Relaxed structures: YOBr on HfS3

In the stack, the two sheets are strained by up to about 3% to share a cell.

The stack (Br12Hf10O12S30Y12), relaxed in r2SCAN+rVV10:
76
Lattice="8.6758 0 0 3.2034 10.3294 0 0 0 28.9194" pbc="T T F"
S 1.192 0.146 6.978
S 2.413 1.824 6.971
S 7.036 2.216 6.983
S 8.26 3.891 6.978
S 4.21 4.28 6.984
S 5.434 5.955 6.977
S 10.055 6.348 6.982
S 2.603 8.023 6.978
S 7.225 8.409 6.982
S 8.448 10.085 6.974
Hf 9.067 2.021 8.555
Hf 6.236 4.088 8.56
Hf 3.408 6.154 8.557
Hf 9.254 8.219 8.558
Hf 6.423 10.284 8.554
S 4.724 2.021 9.44
S 1.9 4.089 9.445
S 7.744 6.154 9.45
S 4.919 8.218 9.446
S 10.765 10.287 9.438
S 1.807 0.989 10.43
S 7.654 3.054 10.431
S 4.822 5.124 10.432
S 10.669 7.187 10.43
S 7.838 9.253 10.428
Hf 6.144 0.99 11.309
Hf 3.311 3.052 11.315
Hf 9.158 5.118 11.323
Hf 6.333 7.189 11.324
Hf 3.504 9.258 11.314
S 8.159 0.786 12.915
S 4.132 1.193 12.919
S 5.347 2.873 12.853
S 1.286 3.243 12.892
S 2.507 4.921 12.902
S 7.13 5.322 12.916
S 8.366 6.988 12.901
S 4.302 7.388 12.892
S 5.529 9.062 12.9
S 10.144 9.439 12.859
Br 2.02 1.035 16.35
Br 5.451 2.747 16.386
Br 8.877 4.482 16.353
Br 3.627 6.191 16.376
Br 7.044 7.918 16.354
Br 10.485 9.639 16.388
Y 4.647 0.171 18.014
Y 8.077 1.891 18.014
Y 2.824 3.613 18.013
Y 6.25 5.336 18.013
Y 9.677 7.055 18.014
Y 4.427 8.778 18.013
O 0.313 0.171 19.122
O 6.362 1.032 19.139
O 3.735 1.891 19.119
O 1.112 2.753 19.135
O 7.165 3.615 19.118
O 4.537 4.474 19.137
O 1.912 5.335 19.121
O 7.963 6.197 19.136
O 5.339 7.056 19.119
O 2.714 7.917 19.138
O 8.763 8.778 19.118
O 6.139 9.638 19.134
Y 2.024 1.031 20.243
Y 5.45 2.753 20.241
Y 8.875 4.474 20.243
Y 3.626 6.195 20.242
Y 7.051 7.917 20.242
Y 10.477 9.639 20.242
Br 4.649 0.168 21.892
Br 8.075 1.893 21.892
Br 2.825 3.611 21.891
Br 6.251 5.333 21.892
Br 9.676 7.057 21.891
Br 4.428 8.775 21.891
